Relaxed point defects in GaTe (P-3m1)

Each is one defect in a periodic cell, named by the atoms that it adds and removes. Nearby atoms may have rearranged, and its site needn't be the most stable one. Unless it was free, the lattice is the bulk crystal's, which may come from another functional.

One Ga vacancy (Ga23Te24, charge -1), relaxed in r2SCAN+rVV10:
47
Lattice="8.1875 0 -8.3858 -4.0938 7.0906 -8.3858 4.0938 7.0906 8.3858" pbc="T T T"
Te 4.055 4.729 -10.914
Te 6.148 8.239 -10.915
Te 2.057 8.288 -10.907
Ga 6.082 3.569 -9.618
Ga 0.048 7.124 -9.609
Ga 4.095 7.089 -9.647
Ga 6.157 10.573 -9.623
Ga 2.06 3.523 -7.195
Ga 6.128 3.587 -7.211
Ga 0.036 7.066 -7.206
Ga 4.093 7.085 -7.211
Ga 8.197 7.11 -7.194
Ga 2.021 10.636 -7.197
Ga 6.117 10.596 -7.217
Te 8.183 2.181 -6.374
Te -2.211 5.997 -6.372
Te 6.314 13.097 -6.414
Te 4.098 2.351 -5.955
Te -0.017 9.46 -5.971
Te 4.073 9.454 -5.954
Te 8.215 9.464 -5.958
Te 2.065 5.887 -5.942
Te 6.157 5.931 -5.943
Te -0.025 4.72 -2.474
Te 4.114 4.729 -2.484
Te 8.203 4.717 -2.467
Te 2.035 8.246 -2.493
Te 6.121 8.291 -2.493
Te 4.096 11.831 -2.474
Te 10.396 8.175 -2.077
Te 0.01 11.995 -2.076
Te 1.867 1.088 -2.036
Ga 6.162 3.546 -1.237
Ga 2.073 3.585 -1.223
Ga -0.005 7.073 -1.239
Ga 4.096 7.094 -1.225
Ga 8.149 7.111 -1.234
Ga 2.067 10.592 -1.227
Ga 6.129 10.651 -1.234
Ga 2.033 3.609 1.183
Ga 4.091 7.093 1.211
Ga 8.13 7.067 1.169
Ga 2.108 10.603 1.179
Te 2.042 5.937 2.481
Te 6.131 5.895 2.472
Te 4.13 9.45 2.484
Ga 4.09 7.086 8.354

One Ga vacancy (Ga23Te24, charge -3), relaxed in r2SCAN+rVV10:
47
Lattice="8.1875 0 -8.3858 -4.0938 7.0906 -8.3858 4.0938 7.0906 8.3858" pbc="T T T"
Te 4.066 4.734 -10.88
Te 6.151 8.244 -10.869
Te 2.074 8.294 -10.89
Ga 6.1 3.493 -9.628
Ga 0.005 7.149 -9.629
Ga 4.097 7.092 -9.648
Ga 6.202 10.629 -9.621
Ga 2.065 3.52 -7.202
Ga 6.187 3.54 -7.219
Ga -0.005 7.05 -7.22
Ga 4.087 7.087 -7.229
Ga 8.202 7.121 -7.199
Ga 2.01 10.632 -7.202
Ga 6.104 10.689 -7.211
Te 8.194 2.3 -6.115
Te -2.087 5.95 -6.123
Te 6.177 13.028 -6.071
Te 4.117 2.356 -5.981
Te 2.078 5.889 -5.974
Te 6.148 5.937 -5.991
Te -0.012 9.443 -5.977
Te 4.069 9.441 -5.986
Te 8.183 9.482 -5.983
Te 4.114 4.74 -2.46
Te 8.205 4.731 -2.455
Te 2.046 8.246 -2.457
Te 6.112 8.282 -2.452
Te -0.009 4.698 -2.447
Te 10.263 8.238 -2.367
Te 4.072 11.826 -2.449
Te 1.987 1.145 -2.31
Te 0.004 11.87 -2.349
Ga 2.08 3.508 -1.223
Ga 6.171 3.555 -1.235
Ga 0.005 7.061 -1.231
Ga 4.093 7.089 -1.207
Ga 8.213 7.13 -1.224
Ga 2.002 10.636 -1.222
Ga 6.125 10.656 -1.235
Ga 12.267 7.084 -0.025
Ga 2.001 3.559 1.187
Ga 8.2 7.039 1.187
Ga 4.08 7.083 1.212
Ga 2.077 10.671 1.186
Te 6.12 5.898 2.44
Te 4.12 9.446 2.439
Te 2.04 5.932 2.456

One Ga vacancy (Ga23Te24, charge -2, atomic moments summing to 0.7 μB), relaxed in r2SCAN+rVV10:
47
Lattice="8.1875 0 -8.3858 -4.0938 7.0906 -8.3858 4.0938 7.0906 8.3858" pbc="T T T"
Te 4.053 4.733 -10.905
Te 6.151 8.232 -10.898
Te 2.066 8.293 -10.903
Ga 4.094 7.09 -9.651
Ga 6.087 3.552 -9.622
Ga 0.038 7.13 -9.615
Ga 6.166 10.586 -9.622
Ga 2.065 3.517 -7.201
Ga 6.149 3.582 -7.214
Ga 0.027 7.061 -7.208
Ga 4.092 7.089 -7.221
Ga 8.2 7.12 -7.198
Ga 2.012 10.635 -7.199
Ga 6.102 10.623 -7.213
Te 8.182 2.241 -6.264
Te -2.149 5.976 -6.266
Te 6.254 13.059 -6.275
Te 4.11 2.346 -5.972
Te 2.079 5.883 -5.959
Te 6.154 5.947 -5.962
Te 4.061 9.445 -5.963
Te -0.019 9.455 -5.97
Te 8.206 9.474 -5.969
Te -0.013 4.706 -2.47
Te 4.12 4.733 -2.476
Te 8.204 4.725 -2.467
Te 2.037 8.241 -2.48
Te 6.114 8.292 -2.48
Te 4.082 11.829 -2.472
Te 1.93 1.115 -2.151
Te 10.337 8.208 -2.179
Te 0.001 11.938 -2.178
Ga 2.083 3.554 -1.219
Ga 6.169 3.551 -1.238
Ga 0 7.06 -1.238
Ga 4.095 7.092 -1.222
Ga 8.168 7.119 -1.228
Ga 2.038 10.606 -1.225
Ga 6.122 10.656 -1.239
Ga 2.017 3.597 1.189
Ga 8.151 7.042 1.179
Ga 4.089 7.089 1.207
Ga 2.105 10.63 1.182
Te 2.043 5.946 2.47
Te 6.116 5.892 2.467
Te 4.132 9.443 2.466
Ga 4.094 7.09 8.364

One Te vacancy (Ga24Te23, charge +2), relaxed in r2SCAN+rVV10:
47
Lattice="8.1875 0 -8.3858 -4.0938 7.0906 -8.3858 4.0938 7.0906 8.3858" pbc="T T T"
Ga 4.104 6.711 -15.763
Te 2.063 8.283 -10.823
Te 6.114 8.29 -10.828
Te 4.062 4.75 -10.721
Ga 6.219 3.521 -9.748
Ga 0.036 7.076 -9.6
Ga 4.102 7.15 -9.532
Ga 6.096 10.618 -9.523
Ga 5.811 3.76 -7.383
Ga -0.019 7.088 -7.189
Ga 8.168 7.071 -7.176
Ga 1.978 3.552 -7.131
Ga 4.05 7.161 -7.114
Ga 6.099 10.583 -7.104
Ga 2.104 10.652 -7.133
Te 4.13 2.372 -5.967
Te -0.041 9.47 -5.951
Te -2.072 5.916 -5.929
Te 2.023 5.928 -5.916
Te 6.13 5.886 -5.912
Te 8.189 9.426 -5.912
Te 6.165 13.037 -5.945
Te 4.075 9.47 -5.79
Te 2.099 1.16 -2.537
Te 8.193 4.7 -2.456
Te -0.004 4.783 -2.539
Te 10.194 8.247 -2.508
Te 4.124 4.742 -2.369
Te 2.03 8.275 -2.421
Te 6.13 8.27 -2.446
Te 4.097 11.809 -2.443
Te -0.006 11.788 -2.322
Ga 1.99 3.515 -1.382
Ga 6.184 3.53 -1.166
Ga -0.022 7.122 -1.203
Ga 4.086 7.133 -1.174
Ga 8.156 7.063 -1.226
Ga 2.098 10.62 -1.158
Ga 6.107 10.607 -1.165
Ga 2.364 3.728 0.991
Ga 4.135 7.136 1.245
Ga 8.187 7.085 1.182
Ga 2.076 10.565 1.259
Te 2.046 5.866 2.433
Te 6.164 5.926 2.476
Te 4.102 9.441 2.574
Ga 4.114 7.184 7.031

One Te vacancy (Ga24Te23, charge -2), loosely relaxed in r2SCAN+rVV10:
47
Lattice="8.1875 0 -8.3858 -4.0938 7.0906 -8.3858 4.0938 7.0906 8.3858" pbc="T T T"
Ga 4.42 7.442 -15.515
Te 6.108 8.315 -10.909
Te 4.081 4.734 -10.831
Te 2.046 8.289 -10.83
Ga -0.034 7.092 -9.626
Ga 4.111 7.116 -9.621
Ga 6.131 10.654 -9.613
Ga 6.174 3.61 -9.549
Ga 2.164 3.534 -7.155
Ga 0.032 7.112 -7.203
Ga 8.189 7.099 -7.212
Ga 4.148 7.151 -7.206
Ga 6.186 10.754 -7.188
Ga 6.606 3.656 -7.115
Ga 1.963 10.624 -7.129
Te -0.196 9.471 -6.101
Te 4.335 2.443 -6.022
Te 2.112 5.948 -5.99
Te 4.112 9.524 -5.961
Te 8.237 9.487 -6.011
Te 6.33 13.168 -6.02
Te -1.947 5.871 -5.946
Te 6.143 6.011 -5.91
Te 2.068 1.173 -2.547
Te -0.001 4.745 -2.541
Te 8.147 4.734 -2.459
Te -0.007 11.806 -2.478
Te 4.121 11.797 -2.471
Te 6.129 8.245 -2.417
Te 2.041 8.257 -2.434
Te 10.262 8.281 -2.41
Te 3.925 4.63 -2.159
Ga -0.052 7.068 -1.255
Ga 8.22 7.101 -1.203
Ga 2.054 10.641 -1.244
Ga 6.151 10.628 -1.189
Ga 6.14 3.542 -1.15
Ga 4.078 7.089 -1.14
Ga 1.794 3.404 -0.95
Ga 8.277 7.137 1.214
Ga 2.126 10.647 1.175
Ga 0.826 2.841 1.281
Ga 4.032 7.03 1.268
Te 1.944 5.727 2.266
Te 6.182 5.933 2.435
Te 4.152 9.433 2.442
Ga 4.17 7.076 7.213

One Te vacancy (Ga24Te23, charge -4), relaxed in r2SCAN+rVV10:
47
Lattice="8.1875 0 -8.3858 -4.0938 7.0906 -8.3858 4.0938 7.0906 8.3858" pbc="T T T"
Ga 4.054 7.856 -15.308
Te 2.048 8.272 -10.905
Te 6.129 8.295 -10.885
Te 4.143 4.708 -10.799
Ga -0.053 7.131 -9.652
Ga 4.09 7.096 -9.638
Ga 6.157 10.661 -9.638
Ga 6.235 3.497 -9.351
Ga 2.106 3.53 -7.209
Ga 8.161 7.045 -7.214
Ga -0.033 7.114 -7.224
Ga 4.134 7.079 -7.219
Ga 2.014 10.591 -7.223
Ga 6.147 10.71 -7.224
Ga 6.808 3.133 -6.871
Te -2.093 5.962 -6.052
Te 4.149 2.39 -6.004
Te 2.051 5.921 -6.023
Te 6.132 5.866 -6.019
Te -0.019 9.466 -6.028
Te 4.125 9.473 -6.021
Te 8.173 9.458 -6.027
Te 6.183 13.032 -5.98
Te 2.021 1.18 -2.502
Te -0.008 4.71 -2.504
Te 8.182 4.741 -2.49
Te 2.046 8.269 -2.465
Te 6.143 8.267 -2.454
Te 10.251 8.29 -2.522
Te 4.086 11.808 -2.461
Te 0.005 11.849 -2.448
Te 4.015 4.686 -2.345
Ga -0.01 7.03 -1.261
Ga 6.143 3.546 -1.25
Ga 4.099 7.082 -1.211
Ga 8.272 7.14 -1.244
Ga 2.026 10.637 -1.22
Ga 6.162 10.654 -1.233
Ga 1.909 3.468 -0.913
Ga 4.038 7.089 1.197
Ga 8.243 7.118 1.189
Ga 2.051 10.684 1.195
Ga 1.324 3.107 1.581
Te 2.029 5.88 2.346
Te 6.148 5.903 2.336
Te 4.124 9.482 2.387
Ga 4.089 7.16 7.391

One Te vacancy (Ga24Te23, charge -1, atomic moments summing to 0.6 μB), relaxed in r2SCAN+rVV10:
47
Lattice="8.1875 0 -8.3858 -4.0938 7.0906 -8.3858 4.0938 7.0906 8.3858" pbc="T T T"
Ga 4.388 7.453 -15.494
Te 6.109 8.316 -10.889
Te 4.107 4.723 -10.772
Te 2.048 8.295 -10.834
Ga 6.212 3.584 -9.57
Ga -0.023 7.101 -9.626
Ga 4.105 7.128 -9.611
Ga 6.121 10.657 -9.611
Ga 2.156 3.537 -7.155
Ga 0.027 7.119 -7.199
Ga 4.132 7.145 -7.192
Ga 8.196 7.101 -7.214
Ga 6.184 10.745 -7.182
Ga 6.603 3.644 -7.124
Ga 1.951 10.624 -7.122
Te -0.222 9.473 -6.08
Te 4.338 2.439 -6.048
Te -1.963 5.89 -5.953
Te 2.095 5.941 -5.986
Te 4.102 9.521 -5.957
Te 8.229 9.481 -6.004
Te 6.327 13.159 -6.009
Te 6.156 5.993 -5.927
Te 2.075 1.173 -2.553
Te 8.14 4.727 -2.451
Te 0.002 4.755 -2.54
Te 2.049 8.261 -2.453
Te 4.117 11.805 -2.455
Te 6.134 8.24 -2.405
Te 10.257 8.279 -2.408
Te -0.007 11.842 -2.43
Te 3.94 4.639 -2.205
Ga -0.038 7.085 -1.255
Ga 4.069 7.083 -1.152
Ga 8.217 7.086 -1.197
Ga 2.056 10.633 -1.246
Ga 6.144 10.619 -1.194
Ga 6.128 3.54 -1.149
Ga 1.834 3.424 -1.008
Ga 0.901 2.888 1.238
Ga 8.273 7.122 1.222
Ga 2.107 10.644 1.177
Ga 4.032 6.991 1.261
Te 1.927 5.696 2.275
Te 4.14 9.414 2.411
Te 6.178 5.926 2.452
Ga 4.177 7.125 7.21

One Te vacancy (Ga24Te23, charge -3, atomic moments summing to 0.6 μB), loosely relaxed in r2SCAN+rVV10:
47
Lattice="8.1875 0 -8.3858 -4.0938 7.0906 -8.3858 4.0938 7.0906 8.3858" pbc="T T T"
Ga 4.298 7.476 -15.511
Te 4.069 4.742 -10.88
Te 2.046 8.299 -10.859
Te 6.113 8.292 -10.914
Ga 6.146 10.648 -9.656
Ga -0.029 7.103 -9.631
Ga 4.096 7.104 -9.645
Ga 6.151 3.61 -9.528
Ga 2.149 3.554 -7.196
Ga 0.033 7.135 -7.209
Ga 4.16 7.131 -7.226
Ga 8.214 7.088 -7.2
Ga 6.199 10.736 -7.233
Ga 6.586 3.533 -7.093
Ga 2.029 10.601 -7.134
Te -0.115 9.498 -6.112
Te 4.268 2.428 -6.024
Te -1.973 5.905 -5.984
Te 2.115 5.945 -6.007
Te 4.178 9.498 -5.978
Te 8.235 9.497 -6.026
Te 6.279 13.122 -6.035
Te 6.152 5.975 -5.947
Te 2.059 1.184 -2.501
Te 0.007 4.736 -2.486
Te 8.16 4.74 -2.483
Te 0.001 11.784 -2.539
Te 4.109 11.804 -2.481
Te 2.053 8.25 -2.446
Te 6.137 8.247 -2.446
Te 10.275 8.297 -2.443
Te 3.898 4.615 -2.085
Ga 2.043 10.635 -1.262
Ga 6.151 3.551 -1.155
Ga -0.037 7.067 -1.242
Ga 8.242 7.118 -1.238
Ga 6.158 10.634 -1.229
Ga 4.094 7.094 -1.135
Ga 1.742 3.371 -0.745
Ga 8.257 7.135 1.183
Ga 2.115 10.676 1.159
Ga 4.042 7.104 1.273
Ga 0.819 2.824 1.593
Te 2.013 5.783 2.267
Te 6.186 5.939 2.4
Te 4.159 9.511 2.434
Ga 4.155 7.05 7.218

One interstitial Ga atom (Ga25Te24, charge +1), relaxed in r2SCAN+rVV10:
49
Lattice="8.1875 0 -8.3858 -4.0938 7.0906 -8.3858 4.0938 7.0906 8.3858" pbc="T T T"
Ga 4.088 7.08 -15.8
Ga 4.097 7.087 -12.583
Te 4.061 4.74 -10.687
Te 6.146 8.234 -10.697
Te 2.072 8.293 -10.694
Ga 6.187 3.521 -9.591
Ga -0.03 7.064 -9.592
Ga 6.146 10.678 -9.595
Ga 4.101 7.098 -9.367
Ga 6.099 3.563 -7.186
Ga 0.034 7.113 -7.185
Ga 6.144 10.589 -7.188
Ga 2.027 3.536 -7.133
Ga 8.191 7.071 -7.125
Ga 2.061 10.65 -7.123
Ga 4.094 7.091 -6.973
Te 8.226 2.347 -6.091
Te -2.07 5.882 -6.09
Te 6.141 13.031 -6.082
Te 4.104 2.361 -5.931
Te 2.006 5.891 -5.87
Te 6.181 5.873 -5.858
Te 0.005 9.45 -5.925
Te 4.115 9.505 -5.856
Te 8.192 9.462 -5.932
Te 2.093 1.195 -2.524
Te -0.006 4.721 -2.462
Te 4.126 4.731 -2.47
Te 8.19 4.718 -2.461
Te 2.036 8.234 -2.475
Te 6.119 8.289 -2.473
Te 10.2 8.303 -2.537
Te -0.014 11.763 -2.541
Te 4.098 11.819 -2.469
Ga 2.075 3.55 -1.262
Ga 8.188 7.109 -1.269
Ga 2.041 10.616 -1.276
Ga 6.158 3.62 -1.151
Ga 0.064 7.042 -1.153
Ga 4.098 7.091 -1.217
Ga 6.076 10.603 -1.159
Ga 8.13 7.133 1.144
Ga 2.037 10.556 1.139
Ga 2.119 3.573 1.151
Ga 4.096 7.085 1.205
Te 2.073 5.889 2.461
Te 6.157 5.941 2.463
Te 4.069 9.446 2.457
Ga 4.098 7.085 6.964

One interstitial Ga atom (Ga25Te24, charge -1), loosely relaxed in r2SCAN+rVV10:
49
Lattice="8.1875 0 -8.3858 -4.0938 7.0906 -8.3858 4.0938 7.0906 8.3858" pbc="T T T"
Ga 4.126 7.037 -15.512
Te 2.254 8.388 -11.078
Te 4.025 4.727 -10.744
Te 6.126 8.306 -10.746
Ga 0.154 7.374 -9.8
Ga 6.121 3.578 -9.568
Ga 4.044 7.117 -9.559
Ga 6.144 10.694 -9.549
Ga -1.622 8.104 -8.234
Ga 6.113 3.537 -7.16
Ga 8.175 7.074 -7.176
Ga 1.997 10.531 -7.175
Ga 0.045 6.51 -7.066
Ga 4.015 7.056 -7.117
Ga 6.124 10.626 -7.134
Ga 2.036 3.599 -6.992
Te 8.182 2.388 -5.959
Te 4.115 2.312 -5.901
Te 6.141 5.911 -5.945
Te 0.003 9.323 -5.94
Te 4.088 9.438 -5.92
Te 8.151 9.402 -5.908
Te 6.116 12.956 -5.855
Te 2.226 5.848 -5.57
Te -2.274 5.801 -5.538
Te 1.839 1.24 -2.868
Te -0.043 4.795 -2.434
Te 4.141 4.754 -2.412
Te 8.193 4.803 -2.403
Te 10.197 8.294 -2.389
Te -0.011 11.827 -2.449
Te 4.102 11.915 -2.406
Te 2.067 8.396 -2.342
Te 6.129 8.361 -2.299
Ga 2.036 3.494 -1.37
Ga 6.185 3.52 -1.213
Ga 4.087 7.127 -1.151
Ga 0.025 7.153 -1.188
Ga 8.185 7.137 -1.118
Ga 2.066 10.81 -1.102
Ga 6.08 10.75 -1.031
Ga 2.054 3.481 1.134
Ga 8.182 7.022 1.283
Ga 4.08 7.091 1.255
Ga 1.968 10.729 1.326
Te 6.111 5.835 2.448
Te 2.036 5.857 2.403
Te 4.024 9.474 2.485
Ga 4.129 7.116 7.157

One interstitial Ga atom (Ga25Te24, charge -3), loosely relaxed in r2SCAN+rVV10:
49
Lattice="8.1875 0 -8.3858 -4.0938 7.0906 -8.3858 4.0938 7.0906 8.3858" pbc="T T T"
Ga 3.852 6.928 -15.76
Ga 5.285 7.748 -12.556
Te 4.163 4.825 -10.902
Te 2.206 8.342 -10.835
Te 6.212 8.496 -9.97
Ga 6.181 3.59 -9.685
Ga 0.166 7.27 -9.533
Ga 4.066 7.065 -9.411
Ga 6.185 12.155 -9.256
Ga 5.966 10.545 -7.353
Ga 2.016 3.55 -7.265
Ga 5.972 3.583 -7.307
Ga 1.699 10.362 -7.206
Ga 8.267 6.998 -7.091
Ga -0.074 7.104 -7.11
Ga 3.953 7.068 -7.012
Te 8.031 2.347 -6.213
Te -2.161 5.701 -6.226
Te 4.036 2.292 -6.1
Te 6.111 5.861 -5.965
Te 8.143 9.401 -5.99
Te 4 9.435 -5.866
Te 1.926 5.805 -5.845
Te 6.068 13.01 -5.79
Te -0.486 9.117 -5.436
Te 8.32 4.816 -2.948
Te 0.145 11.869 -2.66
Te 10.339 8.365 -2.584
Te 2.25 1.301 -2.493
Te 2.082 8.212 -2.529
Te 6.227 8.337 -2.489
Te 0.139 4.707 -2.361
Te 4.263 4.72 -2.448
Te 4.136 11.935 -2.392
Ga 8.388 6.978 -1.375
Ga 2.052 10.624 -1.363
Ga 4.194 7.101 -1.303
Ga 6.203 10.692 -1.287
Ga 2.309 3.576 -1.125
Ga 6.626 3.729 -1.144
Ga 0.148 7.034 -1.104
Ga 1.961 10.406 1.027
Ga 8.197 6.904 1.077
Ga 4.147 7.018 1.106
Ga 2.102 3.449 1.292
Te 4.078 9.406 2.307
Te 6.153 5.848 2.355
Te 2.174 5.861 2.483
Ga 4.231 7.125 7.003

One interstitial Ga atom (Ga25Te24, charge -2, atomic moments summing to 0.6 μB), loosely relaxed in r2SCAN+rVV10:
49
Lattice="8.1875 0 -8.3858 -4.0938 7.0906 -8.3858 4.0938 7.0906 8.3858" pbc="T T T"
Ga 4.114 6.853 -15.476
Te 2.256 8.423 -11.067
Te 4.007 4.733 -10.743
Te 6.136 8.35 -10.725
Ga 0.119 7.388 -9.837
Ga 6.135 3.55 -9.644
Ga 4.05 7.133 -9.579
Ga 6.192 10.756 -9.524
Ga -1.715 8.034 -8.266
Ga 6.149 3.489 -7.232
Ga 8.181 7.062 -7.192
Ga 1.974 10.521 -7.169
Ga -0.028 6.458 -7.089
Ga 4.004 7.039 -7.147
Ga 6.108 10.66 -7.101
Ga 2.034 3.6 -6.975
Te 8.175 2.326 -5.991
Te 6.138 5.876 -6.007
Te -0.02 9.289 -5.971
Te 4.14 2.344 -5.909
Te 4.071 9.409 -5.936
Te 8.133 9.394 -5.906
Te 6.034 12.909 -5.699
Te 2.209 5.868 -5.594
Te -2.194 5.796 -5.349
Te 1.977 1.275 -3.009
Te -0.029 4.793 -2.488
Te 10.15 8.31 -2.526
Te 0.007 11.868 -2.47
Te 4.155 4.803 -2.408
Te 8.212 4.825 -2.375
Te 4.085 11.895 -2.384
Te 2.073 8.445 -2.27
Te 6.149 8.363 -2.248
Ga 2.049 3.471 -1.425
Ga 6.188 3.556 -1.204
Ga 0.026 7.14 -1.205
Ga 4.093 7.15 -1.115
Ga 8.248 7.163 -1.093
Ga 6.075 10.76 -1.01
Ga 2.032 10.893 -1.028
Ga 2.028 3.418 1.085
Ga 8.22 7.027 1.324
Ga 4.067 7.081 1.283
Ga 1.964 10.797 1.415
Te 2.022 5.805 2.381
Te 6.113 5.833 2.446
Te 4.027 9.465 2.5
Ga 4.154 7.228 7.122

One interstitial Te atom (Ga24Te25, charge -2), loosely relaxed in r2SCAN+rVV10:
49
Lattice="8.1875 0 -8.3858 -4.0938 7.0906 -8.3858 4.0938 7.0906 8.3858" pbc="T T T"
Ga 4.167 7.148 -15.578
Te 2.15 8.346 -11.149
Te 4.05 4.679 -10.834
Te 6.154 8.344 -10.815
Ga 4.001 7.115 -9.709
Ga 6.107 3.546 -9.598
Ga 6.117 10.694 -9.584
Ga 1.32 6.328 -9.277
Te -0.878 7.618 -8.69
Ga 3.967 7.088 -7.258
Ga 1.937 3.632 -7.189
Ga 6.105 3.576 -7.19
Ga 8.134 7.119 -7.19
Ga 6.082 10.66 -7.179
Ga 1.921 10.555 -7.148
Ga -0.097 7.164 -6.337
Te 4.029 2.408 -5.982
Te 8.181 2.431 -5.962
Te 6.075 5.952 -5.98
Te 4.053 9.429 -5.965
Te 8.171 9.503 -6.001
Te 6.124 13.043 -5.984
Te 2.124 5.87 -5.682
Te -2.279 5.851 -5.577
Te -0.059 9.713 -5.561
Te 1.663 1.39 -2.965
Te 4.079 11.691 -2.775
Te 4.081 4.706 -2.434
Te 8.095 4.717 -2.354
Te -0.069 4.806 -2.407
Te 6.098 8.255 -2.417
Te 10.121 8.265 -2.386
Te -0.053 11.929 -2.404
Te 2.019 8.333 -2.347
Ga 2.012 3.434 -1.333
Ga 2.108 10.842 -1.273
Ga 6.044 3.37 -1.209
Ga -0.037 7.148 -1.194
Ga 4.069 7.082 -1.202
Ga 8.103 7.091 -1.169
Ga 6.023 10.704 -1.247
Ga 2.071 3.477 1.127
Ga 4.017 7.1 1.204
Ga 8.126 7.101 1.225
Ga 1.993 10.812 1.159
Te 1.973 5.914 2.406
Te 6.083 5.899 2.414
Te 3.97 9.511 2.378
Ga 4.188 7.236 7.131

One interstitial Te atom (Ga24Te25, charge -4), relaxed in r2SCAN+rVV10:
49
Lattice="8.1875 0 -8.3858 -4.0938 7.0906 -8.3858 4.0938 7.0906 8.3858" pbc="T T T"
Ga 3.754 7.421 -15.664
Te 1.997 8.132 -10.862
Te 6.12 8.235 -10.708
Te 4.232 4.547 -10.629
Ga -0.213 7.055 -9.838
Ga 4.057 6.935 -9.649
Ga 6.198 10.639 -9.602
Ga 7.211 3.079 -9.24
Ga -0.266 7.118 -7.375
Ga 4.002 7.074 -7.267
Ga 1.912 10.579 -7.306
Ga 2.024 3.51 -7.193
Ga 8.197 7.052 -7.218
Ga 6.145 10.739 -7.186
Ga 6.363 3.443 -6.972
Te 1.905 5.923 -6.079
Te 4.048 9.462 -6.102
Te -2.239 5.978 -6.026
Te 6.1 5.971 -6.012
Te 8.146 9.433 -5.968
Te 4.127 2.4 -5.921
Te 0.124 9.272 -5.765
Te 6.028 12.864 -5.653
Te 8.003 2.473 -5.065
Te 2.121 0.833 -3.173
Te 4.215 4.732 -2.752
Te -0.155 4.789 -2.734
Te -0.017 11.499 -2.733
Te 2.122 8.194 -2.471
Te 6.309 8.232 -2.353
Te 10.402 8.204 -2.399
Te 4.095 11.647 -2.438
Te 8.191 4.77 -2.299
Ga 6.029 3.455 -1.341
Ga 0.071 6.961 -1.259
Ga 4.195 6.96 -1.301
Ga 1.985 10.572 -1.267
Ga 6.206 10.608 -1.191
Ga 8.384 7.12 -1.043
Ga 2.076 5.006 -0.908
Te 1.672 2.411 -0.257
Ga 4.024 6.993 1.131
Ga 1.92 10.719 1.149
Ga 8.259 7.039 1.368
Ga 1.884 3.411 2.109
Te 4.007 9.43 2.326
Te 6.083 5.81 2.361
Te 2.03 6.017 2.647
Ga 4.448 6.787 7.025

One interstitial Te atom (Ga24Te25, charge -3, atomic moments summing to 0.6 μB), loosely relaxed in r2SCAN+rVV10:
49
Lattice="8.1875 0 -8.3858 -4.0938 7.0906 -8.3858 4.0938 7.0906 8.3858" pbc="T T T"
Ga 4.011 7.277 -15.613
Te 1.946 8.137 -10.844
Te 6.115 8.221 -10.751
Te 4.255 4.563 -10.591
Ga -0.215 7.051 -9.758
Ga 4.045 6.963 -9.651
Ga 6.138 10.595 -9.618
Ga 7.2 3.159 -9.257
Ga -0.206 7.137 -7.301
Ga 4.019 7.073 -7.256
Ga 1.912 10.577 -7.281
Ga 2 3.504 -7.198
Ga 8.194 7.027 -7.225
Ga 6.116 10.691 -7.212
Ga 6.311 3.467 -6.995
Te 1.934 5.913 -6.058
Te 4.048 9.462 -6.066
Te 4.096 2.368 -5.965
Te -2.151 5.913 -5.969
Te 6.109 5.946 -5.992
Te 8.148 9.431 -6.006
Te 6.109 12.934 -5.828
Te 0.115 9.309 -5.718
Te 7.985 2.316 -5.204
Te 2.038 0.807 -3.034
Te 4.2 4.733 -2.756
Te -0.112 4.791 -2.755
Te -0.018 11.562 -2.604
Te 2.117 8.211 -2.46
Te 8.161 4.731 -2.365
Te 10.362 8.239 -2.381
Te 6.268 8.258 -2.424
Te 4.125 11.69 -2.445
Ga 6.004 3.465 -1.33
Ga 0.058 6.97 -1.271
Ga 4.198 6.971 -1.313
Ga 2.044 10.577 -1.254
Ga 6.213 10.614 -1.202
Ga 8.303 7.104 -1.132
Ga 2.09 5.067 -0.913
Te 1.699 2.495 -0.247
Ga 4.032 6.979 1.131
Ga 1.98 10.665 1.161
Ga 8.21 7.035 1.281
Ga 1.89 3.436 2.125
Te 6.098 5.811 2.376
Te 4.024 9.401 2.365
Te 2.023 6.026 2.664
Ga 4.288 6.864 7.031

Ga in place of one Te atom (Ga25Te23, charge -1), relaxed in r2SCAN+rVV10:
48
Lattice="8.1875 0 -8.3858 -4.0938 7.0906 -8.3858 4.0938 7.0906 8.3858" pbc="T T T"
Ga 4.08 7.152 -15.39
Te 4.128 4.709 -10.854
Te 2.048 8.277 -10.919
Te 6.127 8.275 -10.905
Ga 4.087 7.091 -9.661
Ga 6.152 10.638 -9.66
Ga -0.001 7.105 -9.633
Ga 6.129 3.546 -9.436
Ga 2.045 3.547 -7.229
Ga 0.005 7.105 -7.211
Ga 4.091 7.09 -7.244
Ga 8.164 7.088 -7.2
Ga 2.05 10.629 -7.238
Ga 6.138 10.633 -7.243
Ga 6.184 3.494 -6.971
Ga 8.188 2.357 -6.327
Te -2 5.871 -5.967
Te 2.061 5.913 -5.995
Te 6.104 5.962 -5.951
Te 0.074 9.459 -5.951
Te 4.105 9.452 -6.023
Te 8.185 9.467 -5.991
Te 4.017 2.346 -5.933
Te 6.114 12.935 -5.937
Te 4.068 4.708 -2.453
Te 8.19 4.731 -2.504
Te 2.043 8.257 -2.469
Te 6.146 8.275 -2.46
Te -0.001 11.842 -2.48
Te 4.083 11.817 -2.472
Te 2.005 1.193 -2.373
Te -0.005 4.684 -2.371
Te 10.262 8.29 -2.392
Ga 6.148 3.546 -1.268
Ga 2.033 10.634 -1.252
Ga 6.155 10.656 -1.253
Ga -0.012 7.081 -1.241
Ga 4.103 7.08 -1.242
Ga 8.212 7.101 -1.228
Ga 2.066 3.552 -1.053
Ga 4.087 7.098 1.166
Ga 8.203 7.082 1.197
Ga 2.044 10.636 1.16
Ga 1.987 3.511 1.402
Te 6.134 5.899 2.382
Te 2.065 5.978 2.431
Te 4.099 9.47 2.376
Ga 4.086 7.061 7.315
